Relaxed structures: Fm-3m LiBr(100) on Fm-3m LiI(100)

5 cells of LiBr(100) on 4 of LiI(100), with [031] along [011]; the film is strained by −1.9% and −1.9% in the plane and +1.5% along its normal. The learned potential PET-MAD placed the film on the substrate, for up to three pairs of terminations. DFT then relaxed up to 6 Å on each side of the interface, with the rest of the substrate held and the rest of the film rigid, and the same atoms of each slab alone.

The interface (35 Br, 28 I and 63 Li atoms), relaxed in r2SCAN+rVV10:
126
Lattice="8.443 0 0 0 8.443 0 0 0 51.2" pbc="T T F"
I 2.116 2.107 6.624
I 6.337 2.107 6.624
I 2.116 6.328 6.624
I 6.337 6.328 6.624
Li 0.005 0.001 6.89
Li 4.227 0.001 6.89
Li 0.005 4.223 6.89
Li 4.227 4.223 6.89
Li 2.124 2.118 9.553
Li 6.346 2.118 9.553
Li 2.124 6.339 9.553
Li 6.346 6.339 9.553
I 0.003 4.219 9.684
I 4.225 4.219 9.684
I 0.003 8.441 9.684
I 4.225 8.441 9.684
Li 0 0 12.603
Li 4.221 0 12.603
I 2.111 2.111 12.603
I 6.332 2.111 12.603
Li 0 4.221 12.603
Li 4.221 4.221 12.603
I 2.111 6.332 12.603
I 6.332 6.332 12.603
I 0 0 15.588
I 4.221 0 15.588
Li 2.111 2.111 15.588
Li 6.332 2.111 15.588
I 0 4.221 15.588
I 4.221 4.221 15.588
Li 2.111 6.332 15.588
Li 6.332 6.332 15.588
Li 0 0 18.573
Li 4.221 0 18.573
I 2.111 2.111 18.573
I 6.332 2.111 18.573
Li 0 4.221 18.573
Li 4.221 4.221 18.573
I 2.111 6.332 18.573
I 6.332 6.332 18.573
I 0 0 21.512
I 4.222 -0.001 21.495
I 0 4.218 21.495
Li 2.154 2.122 21.634
Li 6.331 2.158 21.596
I 4.223 4.218 21.571
Li 2.125 6.286 21.634
Li 6.281 6.326 21.595
Li 0.064 0.017 24.291
Li 4.362 0.158 24.284
Li 8.299 4.391 24.283
I 2.245 1.966 24.586
I 6.478 2.226 24.575
I 1.969 6.209 24.568
I 6.211 6.462 24.559
Li 4.167 4.228 24.815
Br 4.174 4.191 27.618
Br 5.838 0.76 28.076
Li 3.277 1.668 28.127
Br 0.747 2.504 28.088
Li 6.683 3.298 28.14
Li 1.656 5.066 28.142
Br 7.588 5.856 28.088
Br 2.487 7.601 28.099
Li 5.046 6.696 28.152
Li 8.388 8.402 28.314
Li 5.837 0.79 30.756
Br 3.328 1.686 30.812
Li 0.775 2.508 30.757
Br 6.663 3.34 30.813
Br 1.67 5.021 30.817
Li 7.561 5.853 30.76
Br 5.008 6.679 30.817
Li 2.493 7.576 30.761
Br 8.385 8.403 30.884
Li 4.167 4.181 30.964
Br 5.854 0.804 33.589
Li 3.321 1.649 33.589
Br 0.788 2.493 33.589
Li 6.699 3.337 33.589
Br 4.166 4.182 33.589
Li 1.633 5.026 33.589
Br 7.543 5.87 33.589
Li 5.01 6.715 33.589
Br 2.477 7.559 33.589
Li 8.387 8.403 33.589
Li 5.854 0.804 36.351
Br 3.321 1.649 36.351
Li 0.788 2.493 36.351
Br 6.699 3.337 36.351
Li 4.166 4.182 36.351
Br 1.633 5.026 36.351
Li 7.543 5.87 36.351
Br 5.01 6.715 36.351
Li 2.477 7.559 36.351
Br 8.387 8.403 36.351
Br 5.854 0.804 39.113
Li 3.321 1.649 39.113
Br 0.788 2.493 39.113
Li 6.699 3.337 39.113
Br 4.166 4.182 39.113
Li 1.633 5.026 39.113
Br 7.543 5.87 39.113
Li 5.01 6.715 39.113
Br 2.477 7.559 39.113
Li 8.387 8.403 39.113
Br 3.328 1.646 41.826
Br 6.705 3.334 41.826
Br 1.639 5.023 41.826
Br 5.016 6.712 41.826
Br 8.393 8.4 41.826
Li 5.869 0.808 41.917
Li 0.803 2.497 41.917
Li 4.181 4.186 41.917
Li 7.558 5.874 41.917
Li 2.492 7.563 41.917
Li 3.32 1.649 44.399
Li 6.698 3.338 44.399
Li 1.632 5.027 44.399
Li 5.009 6.715 44.399
Li 8.386 8.404 44.399
Br 5.852 0.802 44.65
Br 0.786 2.491 44.65
Br 4.163 4.179 44.65
Br 7.54 5.868 44.65
Br 2.475 7.556 44.65

The strained slab of Fm-3m LiBr(100) alone (35 Br and 35 Li atoms), relaxed in r2SCAN+rVV10:
70
Lattice="8.443 0 0 0 8.443 0 0 0 30.24" pbc="T T F"
Br 5.856 0.798 6.815
Br 0.789 2.489 6.816
Br 4.168 4.178 6.82
Br 7.548 5.867 6.817
Br 2.481 7.556 6.82
Li 3.327 1.648 7.076
Li 6.695 3.342 7.071
Li 1.633 5.022 7.072
Li 5.005 6.718 7.079
Li 8.386 8.397 7.075
Li 5.855 0.812 9.539
Li 0.791 2.491 9.529
Li 7.548 5.87 9.545
Li 2.478 7.562 9.54
Br 3.323 1.644 9.648
Br 6.7 3.335 9.646
Li 4.175 4.189 9.561
Br 1.636 5.023 9.649
Br 8.389 8.403 9.646
Br 5.013 6.713 9.651
Br 5.854 0.803 12.364
Li 3.321 1.648 12.364
Br 0.788 2.492 12.364
Li 6.698 3.336 12.364
Br 4.165 4.181 12.364
Li 1.632 5.025 12.364
Br 7.543 5.869 12.364
Li 5.01 6.714 12.364
Br 2.477 7.558 12.364
Li 8.387 8.402 12.364
Li 5.854 0.803 15.126
Br 3.321 1.648 15.126
Li 0.788 2.492 15.126
Br 6.698 3.336 15.126
Li 4.165 4.181 15.126
Br 1.632 5.025 15.126
Li 7.543 5.869 15.126
Br 5.01 6.714 15.126
Li 2.477 7.558 15.126
Br 8.387 8.402 15.126
Br 5.854 0.803 17.888
Li 3.321 1.648 17.888
Br 0.788 2.492 17.888
Li 6.698 3.336 17.888
Br 4.165 4.181 17.888
Li 1.632 5.025 17.888
Br 7.543 5.869 17.888
Li 5.01 6.714 17.888
Br 2.477 7.558 17.888
Li 8.387 8.402 17.888
Br 3.327 1.645 20.601
Br 6.704 3.334 20.601
Br 1.639 5.022 20.601
Br 5.016 6.711 20.601
Br 8.393 8.399 20.601
Li 5.869 0.808 20.692
Li 0.803 2.496 20.692
Li 4.18 4.185 20.692
Li 7.557 5.873 20.692
Li 2.492 7.562 20.692
Li 3.32 1.649 23.174
Li 6.697 3.337 23.174
Li 1.631 5.026 23.174
Li 5.009 6.714 23.174
Li 8.386 8.403 23.174
Br 5.851 0.801 23.425
Br 0.786 2.49 23.425
Br 4.163 4.178 23.425
Br 7.54 5.867 23.425
Br 2.474 7.555 23.425
